Relaxed structures from a DFT study of NO adsorbed on bare Ni(111)

They can include metastable forms and reference structures, such as a clean host or a free molecule. Learned potentials proposed many of the starting structures, and made any amorphous part.

A slab (NNi64O, net moment 38.2 μB), relaxed in rev-vdW-DF2 with the first 32 atoms held:
66
Lattice="9.8913 0 0 -4.9457 8.5661 0 0 0 23.2116" pbc="T T F"
Ni 0 1.428 5.046
Ni 2.472 1.428 5.046
Ni 4.946 1.428 5.046
Ni 7.419 1.428 5.046
Ni -1.236 3.57 5.046
Ni 1.236 3.57 5.046
Ni 3.709 3.57 5.046
Ni 6.182 3.57 5.046
Ni -2.473 5.711 5.046
Ni 0 5.711 5.046
Ni 2.473 5.711 5.046
Ni 4.946 5.711 5.046
Ni -3.709 7.853 5.046
Ni -1.236 7.853 5.046
Ni 1.236 7.853 5.046
Ni 3.709 7.853 5.046
Ni 1.236 0.714 7.065
Ni 3.709 0.714 7.065
Ni 6.182 0.714 7.065
Ni 8.655 0.714 7.065
Ni 0 2.855 7.065
Ni 2.472 2.855 7.065
Ni 4.946 2.855 7.065
Ni 7.419 2.855 7.065
Ni -1.236 4.997 7.065
Ni 1.236 4.997 7.065
Ni 3.709 4.997 7.065
Ni 6.182 4.997 7.065
Ni -2.473 7.138 7.065
Ni 0 7.138 7.065
Ni 2.473 7.138 7.065
Ni 4.946 7.138 7.065
Ni -1.23 2.138 9.075
Ni 1.241 2.136 9.074
Ni 3.713 2.134 9.073
Ni 6.191 2.134 9.073
Ni -2.462 4.279 9.073
Ni 0.007 4.293 9.093
Ni 2.475 4.279 9.072
Ni 4.952 4.279 9.077
Ni -3.702 6.425 9.073
Ni -1.228 6.422 9.079
Ni 1.24 6.422 9.081
Ni 3.715 6.424 9.072
Ni -4.94 8.564 9.074
Ni -2.456 8.556 9.095
Ni 0.006 8.56 9.079
Ni 2.467 8.555 9.093
Ni 0.007 1.423 11.074
Ni 2.477 1.425 11.072
Ni 7.427 1.424 11.072
Ni 4.953 1.465 11.058
Ni -1.229 3.563 11.072
Ni 1.246 3.563 11.071
Ni 3.717 3.563 11.073
Ni 6.192 3.563 11.074
Ni -2.502 5.686 11.058
Ni 2.52 5.684 11.058
Ni 4.954 5.707 11.073
Ni -3.704 7.85 11.072
Ni 3.719 7.847 11.071
Ni 0.01 5.691 11.174
Ni -1.237 7.853 11.17
Ni 1.257 7.853 11.174
N 0.009 7.133 12.356
O 0.013 7.131 13.567

A slab (NNi64O, net moment 38.3 μB), relaxed in vdW-DF2 with the first 32 atoms held:
66
Lattice="10.2343 0 0 -5.1172 8.8632 0 0 0 24.0166" pbc="T T F"
Ni 0 1.478 5.221
Ni 2.558 1.478 5.221
Ni 5.118 1.478 5.221
Ni 7.676 1.478 5.221
Ni -1.279 3.693 5.221
Ni 1.279 3.693 5.221
Ni 3.837 3.693 5.221
Ni 6.397 3.693 5.221
Ni -2.558 5.909 5.221
Ni 0 5.909 5.221
Ni 2.558 5.909 5.221
Ni 5.118 5.909 5.221
Ni -3.837 8.125 5.221
Ni -1.279 8.125 5.221
Ni 1.279 8.125 5.221
Ni 3.837 8.125 5.221
Ni 1.279 0.738 7.31
Ni 3.837 0.738 7.31
Ni 6.397 0.738 7.31
Ni 8.955 0.738 7.31
Ni 0 2.954 7.31
Ni 2.558 2.954 7.31
Ni 5.118 2.954 7.31
Ni 7.676 2.954 7.31
Ni -1.279 5.17 7.31
Ni 1.279 5.17 7.31
Ni 3.837 5.17 7.31
Ni 6.397 5.17 7.31
Ni -2.558 7.386 7.31
Ni 0 7.386 7.31
Ni 2.558 7.386 7.31
Ni 5.118 7.386 7.31
Ni 0.004 -0.001 9.387
Ni -1.275 2.213 9.388
Ni 1.282 2.212 9.387
Ni 3.839 2.208 9.385
Ni 6.404 2.208 9.385
Ni -2.549 4.429 9.385
Ni 0.005 4.447 9.411
Ni 2.558 4.429 9.384
Ni 5.122 4.429 9.389
Ni -1.27 6.648 9.394
Ni 1.279 6.647 9.396
Ni 3.841 6.649 9.384
Ni -3.831 6.65 9.385
Ni -2.541 8.852 9.412
Ni 0.003 8.855 9.394
Ni 2.547 8.85 9.411
Ni 5.121 1.529 11.437
Ni -2.602 5.879 11.437
Ni 2.613 5.877 11.438
Ni 0.004 1.474 11.456
Ni 2.559 1.477 11.456
Ni 7.682 1.476 11.455
Ni -1.276 3.688 11.455
Ni 1.286 3.688 11.454
Ni 3.841 3.689 11.456
Ni 6.404 3.689 11.457
Ni 5.122 5.907 11.456
Ni -3.837 8.124 11.456
Ni 3.845 8.121 11.454
Ni 0.006 5.874 11.578
Ni -1.3 8.136 11.573
Ni 1.312 8.136 11.578
N 0.002 7.384 12.758
O 0.013 7.378 13.983

A slab (NNi64O, net moment 40.5 μB), relaxed in RPBE with the first 32 atoms held:
66
Lattice="10.0491 0 0 -5.0245 8.7028 0 0 0 23.5819" pbc="T T F"
Ni 0 1.451 5.126
Ni 2.512 1.451 5.126
Ni 5.025 1.451 5.126
Ni 7.537 1.451 5.126
Ni -1.256 3.627 5.126
Ni 1.256 3.627 5.126
Ni 3.768 3.627 5.126
Ni 6.281 3.627 5.126
Ni -2.512 5.802 5.126
Ni 0 5.802 5.126
Ni 2.512 5.802 5.126
Ni 5.025 5.802 5.126
Ni -3.768 7.978 5.126
Ni -1.256 7.978 5.126
Ni 1.256 7.978 5.126
Ni 3.768 7.978 5.126
Ni 1.256 0.725 7.178
Ni 3.768 0.725 7.178
Ni 6.281 0.725 7.178
Ni 8.793 0.725 7.178
Ni 0 2.901 7.178
Ni 2.512 2.901 7.178
Ni 5.025 2.901 7.178
Ni 7.537 2.901 7.178
Ni -1.256 5.076 7.178
Ni 1.256 5.076 7.178
Ni 3.768 5.076 7.178
Ni 6.281 5.076 7.178
Ni -2.512 7.252 7.178
Ni 0 7.252 7.178
Ni 2.512 7.252 7.178
Ni 5.025 7.252 7.178
Ni -1.249 2.171 9.218
Ni 1.261 2.17 9.217
Ni 3.773 2.168 9.214
Ni 6.29 2.167 9.214
Ni -2.501 4.347 9.214
Ni 2.515 4.347 9.214
Ni 5.032 4.347 9.218
Ni 0.007 4.363 9.237
Ni -3.76 6.528 9.214
Ni -1.246 6.525 9.221
Ni 1.26 6.524 9.221
Ni 3.774 6.526 9.214
Ni -5.018 8.701 9.217
Ni -2.493 8.691 9.238
Ni 0.006 8.695 9.221
Ni 2.506 8.69 9.237
Ni 0.009 1.445 11.243
Ni 2.52 1.446 11.241
Ni 7.547 1.445 11.241
Ni 5.033 1.491 11.226
Ni -1.246 3.62 11.241
Ni 1.268 3.62 11.24
Ni 3.779 3.619 11.242
Ni 6.294 3.619 11.242
Ni -2.543 5.774 11.226
Ni 2.565 5.771 11.228
Ni 5.035 5.796 11.242
Ni -3.76 7.973 11.241
Ni 3.78 7.97 11.24
Ni 0.013 5.791 11.354
Ni -1.247 7.972 11.351
Ni 1.271 7.971 11.354
N 0.011 7.245 12.558
O 0.013 7.244 13.775
